Relaxed structures: P63/mmc Co(10-10) on Fm-3m MnS(100)

8 cells of Co(10-10) on 3 of MnS(100), with [1-21-6] along [01-3]; the film is strained by +4.3% and −3.6% in the plane and −0.4% along its normal. The learned potential PET-MAD placed the film on the substrate, for up to three pairs of terminations. DFT then relaxed up to 6 Å on each side of the interface, with the rest of the substrate held and the rest of the film rigid, and the same atoms of each slab alone.

The interface (Co96Mn42S42), relaxed in r2SCAN+rVV10:
180
Lattice="3.646 7.261 0 -7.2921 7.261 0 0 0 43.2" pbc="T T F"
S -1.824 5.382 7.176
S 1.822 5.382 7.176
S -5.47 9.01 7.176
S -1.824 9.01 7.176
S 1.822 9.01 7.176
S -1.824 12.643 7.176
Mn -0.003 3.568 7.364
Mn -3.648 7.199 7.361
Mn -0.002 7.199 7.361
Mn -3.648 10.829 7.364
Mn -0.002 10.829 7.364
Mn -3.648 14.46 7.361
Mn -1.824 5.384 9.795
Mn 1.822 5.384 9.795
Mn -5.47 9.015 9.796
Mn -1.824 9.015 9.796
Mn 1.822 9.015 9.796
Mn -1.824 12.645 9.795
S -0.001 3.567 9.88
S -3.646 7.198 9.878
S 0 7.198 9.878
S -3.646 10.828 9.88
S 0 10.828 9.88
S -3.646 14.459 9.878
Mn 0 3.568 12.452
S -1.823 5.383 12.452
S 1.823 5.383 12.452
Mn -3.646 7.199 12.452
Mn 0 7.199 12.452
S -5.469 9.014 12.452
S -1.823 9.014 12.452
S 1.823 9.014 12.452
Mn -3.646 10.829 12.452
Mn 0 10.829 12.452
S -1.823 12.644 12.452
Mn -3.646 14.46 12.452
S 0 3.584 15.025
Mn -1.823 5.399 15.025
Mn 1.823 5.399 15.025
S -3.646 7.214 15.025
S 0 7.214 15.025
Mn -5.469 9.03 15.025
Mn -1.823 9.03 15.025
Mn 1.823 9.03 15.025
S -3.646 10.845 15.025
S 0 10.845 15.025
Mn -1.823 12.66 15.025
S -3.646 14.475 15.025
Mn 0 3.599 17.597
S -1.823 5.415 17.597
S 1.823 5.415 17.597
Mn -3.646 7.23 17.597
Mn 0 7.23 17.597
S -5.469 9.045 17.597
S -1.823 9.045 17.597
S 1.823 9.045 17.597
Mn -3.646 10.86 17.597
Mn 0 10.86 17.597
S -1.823 12.676 17.597
Mn -3.646 14.491 17.597
S 0.019 3.597 20.148
Mn -1.796 9.036 20.143
Mn -5.442 5.441 20.246
Mn -1.831 5.39 20.209
Mn 1.85 5.418 20.164
S -3.62 7.236 20.182
S 0.016 7.225 20.172
Mn -5.485 8.985 20.213
Mn 1.851 9.043 20.236
S -3.63 10.856 20.169
S 0.011 10.855 20.198
S -3.645 14.473 20.221
Mn 0.058 3.763 22.617
Mn 0.001 7.247 22.641
Mn -3.689 10.867 22.593
Mn -3.537 7.426 22.739
S -1.777 9.108 22.734
S -1.727 1.895 22.832
S -1.82 5.424 22.824
S 1.826 5.423 22.767
S -5.515 9.07 22.804
Mn -0.042 10.818 22.761
S -5.332 5.527 22.86
Mn 3.57 7.164 22.908
Co -3.524 5.555 24.549
Co 0.139 1.948 24.572
Co -1.7 3.747 24.608
Co -5.325 7.38 24.556
Co 1.104 6.464 24.791
Co -0.79 8.349 24.776
Co -2.538 10.089 24.768
Co -4.434 11.975 24.808
Co -1.243 6.048 25.332
Co 1.528 8.743 25.333
Co -4.839 9.639 25.328
Co -2.146 12.395 25.346
Co 0.57 4.188 25.409
Co 3.343 6.946 25.431
Co -3.05 7.816 25.415
Co -0.286 10.596 25.456
Co -0.772 2.84 26.772
Co -2.573 4.693 26.77
Co -4.413 6.474 26.759
Co 0.14 7.391 26.803
Co -6.218 8.309 26.753
Co -3.493 11.011 26.8
Co 1.976 5.567 26.876
Co -1.687 9.21 26.862
Co 1.522 3.294 27.456
Co -0.311 5.132 27.463
Co -2.12 6.938 27.481
Co 2.421 7.85 27.481
Co -3.96 8.749 27.476
Co 0.616 9.651 27.475
Co -1.223 11.492 27.48
Co -3.031 13.291 27.485
Co 0.158 1.942 28.922
Co -1.671 3.762 28.923
Co -3.5 5.579 28.926
Co -5.319 7.39 28.926
Co -2.582 10.114 28.948
Co -4.408 11.923 28.949
Co 1.053 6.486 28.952
Co -0.752 8.3 28.95
Co 0.605 4.211 29.589
Co -1.218 6.029 29.596
Co 3.341 6.941 29.597
Co -3.037 7.842 29.599
Co 1.525 8.756 29.598
Co -4.859 9.659 29.593
Co -0.3 10.573 29.595
Co -2.13 12.386 29.599
Co -0.76 2.853 31.03
Co -2.583 4.669 31.03
Co 1.975 5.576 31.03
Co -4.406 6.484 31.03
Co 0.152 7.392 31.03
Co -6.229 8.299 31.03
Co -1.671 9.207 31.03
Co -3.494 11.022 31.03
Co 1.519 3.307 31.739
Co -0.304 5.122 31.739
Co -2.127 6.938 31.739
Co 2.43 7.845 31.739
Co -3.95 8.753 31.739
Co 0.608 9.661 31.739
Co -1.216 11.476 31.739
Co -3.039 13.291 31.739
Co 0.152 1.946 33.158
Co -1.671 3.761 33.158
Co -3.494 5.576 33.158
Co 1.063 6.484 33.158
Co -5.317 7.392 33.158
Co -0.76 8.299 33.158
Co -2.583 10.114 33.158
Co -4.406 11.93 33.158
Co 0.608 4.215 33.867
Co -1.216 6.03 33.867
Co 3.342 6.938 33.867
Co -3.039 7.845 33.867
Co 1.519 8.753 33.867
Co -4.862 9.661 33.867
Co -0.304 10.568 33.867
Co -2.127 12.383 33.867
Co -0.76 2.853 35.285
Co -2.583 4.669 35.285
Co 1.975 5.576 35.285
Co -4.406 6.484 35.285
Co 0.152 7.392 35.285
Co -6.229 8.299 35.285
Co -1.671 9.207 35.285
Co -3.494 11.022 35.285
Co 1.519 3.307 35.994
Co -0.304 5.122 35.994
Co -2.127 6.938 35.994
Co 2.43 7.845 35.994
Co -3.95 8.753 35.994
Co 0.608 9.661 35.994
Co -1.216 11.476 35.994
Co -3.039 13.291 35.994

The strained slab of P63/mmc Co(10-10) alone (Co96), relaxed in r2SCAN+rVV10:
96
Lattice="3.646 7.261 0 -7.2921 7.261 0 0 0 25.6" pbc="T T F"
Co 0.16 1.95 7.262
Co -1.663 3.765 7.262
Co -3.486 5.581 7.262
Co 1.071 6.488 7.262
Co -5.309 7.396 7.262
Co -0.752 8.303 7.262
Co -2.575 10.119 7.262
Co -4.398 11.934 7.262
Co 0.616 4.219 7.817
Co -1.207 6.035 7.817
Co 3.35 6.942 7.817
Co -3.03 7.85 7.817
Co 1.527 8.757 7.817
Co -4.853 9.665 7.817
Co -0.296 10.573 7.817
Co -2.119 12.388 7.817
Co -0.752 2.858 9.29
Co -2.575 4.673 9.29
Co 1.983 5.581 9.29
Co -4.398 6.488 9.29
Co 0.16 7.396 9.29
Co -6.221 8.303 9.29
Co -1.663 9.211 9.29
Co -3.486 11.026 9.29
Co 1.527 3.312 9.929
Co -0.296 5.127 9.929
Co -2.119 6.942 9.929
Co 2.439 7.85 9.929
Co -3.942 8.757 9.929
Co 0.616 9.665 9.929
Co -1.207 11.48 9.929
Co -3.03 13.295 9.929
Co 0.16 1.95 11.415
Co -1.663 3.765 11.415
Co -3.486 5.581 11.415
Co 1.071 6.488 11.415
Co -5.309 7.396 11.415
Co -0.752 8.303 11.415
Co -2.575 10.119 11.415
Co -4.398 11.934 11.415
Co 0.616 4.219 12.062
Co -1.207 6.035 12.062
Co 3.35 6.942 12.062
Co -3.03 7.85 12.062
Co 1.527 8.757 12.062
Co -4.853 9.665 12.062
Co -0.296 10.573 12.062
Co -2.119 12.388 12.062
Co -0.752 2.858 13.509
Co -2.575 4.673 13.509
Co 1.983 5.581 13.509
Co -4.398 6.488 13.509
Co 0.16 7.396 13.509
Co -6.221 8.303 13.509
Co -1.663 9.211 13.509
Co -3.486 11.026 13.509
Co 1.527 3.312 14.218
Co -0.296 5.127 14.218
Co -2.119 6.942 14.218
Co 2.439 7.85 14.218
Co -3.942 8.757 14.218
Co 0.616 9.665 14.218
Co -1.207 11.48 14.218
Co -3.03 13.295 14.218
Co 0.16 1.95 15.637
Co -1.663 3.765 15.637
Co -3.486 5.581 15.637
Co 1.071 6.488 15.637
Co -5.309 7.396 15.637
Co -0.752 8.303 15.637
Co -2.575 10.119 15.637
Co -4.398 11.934 15.637
Co 0.616 4.219 16.346
Co -1.207 6.035 16.346
Co 3.35 6.942 16.346
Co -3.03 7.85 16.346
Co 1.527 8.757 16.346
Co -4.853 9.665 16.346
Co -0.296 10.573 16.346
Co -2.119 12.388 16.346
Co -0.752 2.858 17.764
Co -2.575 4.673 17.764
Co 1.983 5.581 17.764
Co -4.398 6.488 17.764
Co 0.16 7.396 17.764
Co -6.221 8.303 17.764
Co -1.663 9.211 17.764
Co -3.486 11.026 17.764
Co 1.527 3.312 18.473
Co -0.296 5.127 18.473
Co -2.119 6.942 18.473
Co 2.439 7.85 18.473
Co -3.942 8.757 18.473
Co 0.616 9.665 18.473
Co -1.207 11.48 18.473
Co -3.03 13.295 18.473
